Relaxed structures: Fd-3m TiW(110) [bcc (110)] on I-42m Cu2HgGeS4(110)

3 cells of TiW(110) on 2 of Cu2HgGeS4(110), with [1-1-2] along [1-10]; the film is strained by +0.0% and −5.0% in the plane and +2.8% along its normal. The learned potential PET-MAD placed the film on the substrate, for up to three pairs of terminations. DFT then relaxed up to 6 Å on each side of the interface, with the rest of the substrate held and the rest of the film rigid, and the same atoms of each slab alone.

The interface (24 Cu, 12 Ge, 12 Hg, 48 S, 36 Ti and 36 W atoms), relaxed in r2SCAN+rVV10:
168
Lattice="4.6348 6.2309 0 -8.3767 6.2309 0 0 0 50.4" pbc="T T F"
S -0.852 0.709 7.144
S -2.723 6.94 7.144
Cu -4.664 6.711 7.931
Cu 1.842 6.712 7.931
S -1.59 4.013 9.024
Ge -1.927 6.239 9.024
Ge 4.579 6.239 9.024
S -3.461 10.244 9.024
S -6.252 6.873 9.321
S 0.254 6.873 9.321
Hg -3.766 3.097 9.543
Hg -5.637 9.328 9.543
S -1.092 0.829 10.891
S -2.963 7.06 10.891
Cu -1.001 3.138 11.053
Cu -2.872 9.368 11.053
Cu -5.051 6.194 11.174
Cu 1.454 6.194 11.174
S 1.155 3.945 11.317
S -0.716 10.176 11.317
Hg 0 0 13.058
Ge -4.188 3.115 13.058
Ge 2.317 3.115 13.058
S -2.01 3.673 13.058
Hg -1.871 6.231 13.058
S -5.967 7.1 13.058
S 0.539 7.1 13.058
S -3.881 9.904 13.058
S -5.324 3.96 14.805
S 1.182 3.96 14.805
Cu -0.936 3.115 14.999
Cu -5.124 6.231 14.999
Cu 1.382 6.231 14.999
Cu -2.806 9.346 14.999
S -1.135 0.844 15.193
S -3.006 7.075 15.193
Ge 0 0 16.941
Hg -4.188 3.115 16.941
Hg 2.317 3.115 16.941
S -1.779 3.984 16.941
Ge -1.871 6.231 16.941
S -6.199 6.789 16.941
S 0.307 6.789 16.941
S -3.65 10.215 16.941
S -1.135 0.844 18.688
S -3.006 7.075 18.688
Cu -0.936 3.115 18.882
Cu -5.124 6.231 18.882
Cu 1.382 6.231 18.882
Cu -2.806 9.346 18.882
S -5.323 3.96 19.076
S 1.182 3.96 19.076
Hg 0 0 20.823
Ge -4.188 3.115 20.823
Ge 2.317 3.115 20.823
S -2.01 3.673 20.823
Hg -1.871 6.231 20.823
S -5.967 7.1 20.823
S 0.539 7.1 20.823
S -3.881 9.904 20.823
S -5.323 3.96 22.571
S 1.182 3.96 22.571
Cu -0.936 3.115 22.765
Cu -5.124 6.231 22.765
Cu 1.382 6.231 22.765
Cu -2.806 9.346 22.765
S -1.135 0.844 22.959
S -3.006 7.075 22.959
Ge 0 0 24.706
Hg -4.188 3.115 24.706
Hg 2.317 3.115 24.706
S -1.779 3.984 24.706
Ge -1.871 6.231 24.706
S -6.199 6.789 24.706
S 0.307 6.789 24.706
S -3.65 10.215 24.706
Cu 1.65 5.825 26.215
Cu -1.003 2.887 26.504
Cu -4.971 6.231 26.544
S 3.563 6.891 26.573
S -2.833 7.036 26.591
Cu -2.571 9.343 26.552
S 1.024 3.805 26.785
S -5.203 3.996 27.034
Ge -5.949 8.366 27.595
S -4.244 9.769 28.043
S -1.955 3.728 28.323
Ge -4.074 3.545 29.076
Hg 3.901 5.941 29.293
Hg -2.404 6.302 29.292
S 0.421 7.328 29.747
Cu -1.034 2.413 29.805
Cu -4.636 8.533 29.857
S -5.686 6.331 30.049
S 1.344 3.804 30.168
S -2.038 9.549 30.218
Ti -2.954 2.282 31.596
Ti 0.831 5.89 31.623
Ti -4.939 3.979 31.682
W -1.231 7.573 31.674
Ti 2.99 4.423 31.778
W -7.141 5.445 31.798
Ti -4.078 6.563 31.772
Ti -6.323 8.052 31.764
W -0.834 0.771 31.935
W -2.05 4.944 31.937
W -0.085 3.324 31.995
W -3.401 9.101 32.096
W 0.21 8.036 33.978
Ti 0.604 1.304 34.131
Ti -1.561 2.795 34.126
W 1.449 3.908 34.126
W -3.573 4.405 34.058
Ti -0.662 5.441 34.077
W -5.668 5.967 34.06
W 2.276 6.461 34.094
Ti -2.701 7.011 34.081
Ti -1.828 9.619 34.107
Ti -3.969 11.155 34.1
W -4.863 8.539 34.182
W -0.877 0.774 36.388
Ti -3.022 2.318 36.364
W -0.043 3.349 36.411
Ti -5.028 3.886 36.369
Ti 2.91 4.415 36.394
W -2.122 4.926 36.373
W -7.14 5.438 36.39
Ti 0.817 5.936 36.372
Ti -4.218 6.491 36.383
W -1.255 7.513 36.368
Ti -6.291 8.032 36.395
W -3.345 9.081 36.394
Ti 0.589 1.286 38.685
Ti -1.491 2.838 38.686
W 1.439 3.882 38.684
W -3.591 4.398 38.685
Ti -0.658 5.439 38.685
W -5.69 5.959 38.684
W 2.291 6.475 38.685
Ti -2.738 6.992 38.686
W 0.192 8.036 38.684
W -4.838 8.552 38.685
Ti -1.905 9.593 38.685
Ti -3.986 11.146 38.686
Ti -2.963 2.328 40.949
Ti -5.066 3.875 40.95
Ti 2.919 4.405 40.949
Ti 0.816 5.952 40.95
Ti -4.21 6.482 40.949
Ti -6.314 8.028 40.95
W -0.866 0.77 40.992
W -0.037 3.356 40.992
W -2.113 4.924 40.992
W -7.166 5.433 40.992
W -1.284 7.51 40.992
W -3.36 9.078 40.992
W 1.44 3.878 43.106
W -3.588 4.388 43.103
W -5.689 5.955 43.106
W 2.294 6.465 43.103
W 0.193 8.032 43.106
W -4.835 8.542 43.103
Ti 0.616 1.285 43.306
Ti -1.512 2.83 43.308
Ti -0.631 5.439 43.306
Ti -2.759 6.984 43.308
Ti -1.879 9.593 43.306
Ti -4.006 11.138 43.308

The strained slab of Fd-3m TiW(110) [bcc (110)] alone (36 Ti and 36 W atoms), relaxed in r2SCAN+rVV10:
72
Lattice="4.6348 6.2309 0 -8.3767 6.2309 0 0 0 25.6" pbc="T T F"
Ti -2.924 2.311 6.991
Ti -5.08 3.829 6.991
Ti 2.958 4.388 6.991
Ti 0.801 5.906 6.991
Ti -4.172 6.465 6.991
Ti -6.328 7.983 6.991
W -0.84 0.76 7.237
W -0.036 3.304 7.237
W -2.087 4.914 7.237
W -7.166 5.381 7.237
W -1.284 7.458 7.237
W -3.334 9.068 7.237
Ti 0.613 1.26 9.375
Ti -1.489 2.804 9.375
W 1.468 3.859 9.352
W -3.591 4.359 9.352
Ti -0.634 5.414 9.375
W -5.662 5.936 9.352
W 2.291 6.436 9.352
Ti -2.737 6.958 9.375
W 0.22 8.013 9.352
W -4.838 8.513 9.352
Ti -1.881 9.568 9.375
Ti -3.984 11.112 9.375
Ti -2.981 2.291 11.633
Ti -5.024 3.851 11.633
Ti 2.901 4.368 11.633
Ti 0.858 5.928 11.633
Ti -4.229 6.445 11.633
Ti -6.272 8.005 11.633
W -0.867 0.736 11.652
W -0.009 3.328 11.652
W -2.114 4.89 11.652
W -7.139 5.405 11.652
W -1.257 7.482 11.652
W -3.362 9.044 11.652
Ti 0.603 1.256 13.947
Ti -1.478 2.809 13.947
W 1.452 3.852 13.946
W -3.577 4.368 13.947
Ti -0.644 5.41 13.947
W -5.677 5.929 13.946
W 2.305 6.445 13.947
Ti -2.725 6.962 13.947
W 0.205 8.006 13.946
W -4.825 8.522 13.947
Ti -1.892 9.564 13.947
Ti -3.972 11.116 13.947
Ti -2.949 2.299 16.211
Ti -5.053 3.845 16.211
Ti 2.933 4.375 16.211
Ti 0.829 5.922 16.211
Ti -4.196 6.452 16.211
Ti -6.3 7.999 16.211
W -0.852 0.741 16.254
W -0.024 3.326 16.254
W -2.099 4.894 16.254
W -7.153 5.403 16.254
W -1.271 7.48 16.254
W -3.347 9.048 16.254
W 1.454 3.848 18.368
W -3.574 4.358 18.365
W -5.675 5.925 18.368
W 2.308 6.435 18.365
W 0.207 8.002 18.368
W -4.822 8.512 18.365
Ti 0.629 1.255 18.568
Ti -1.498 2.8 18.57
Ti -0.618 5.409 18.568
Ti -2.746 6.954 18.57
Ti -1.865 9.563 18.568
Ti -3.993 11.108 18.57
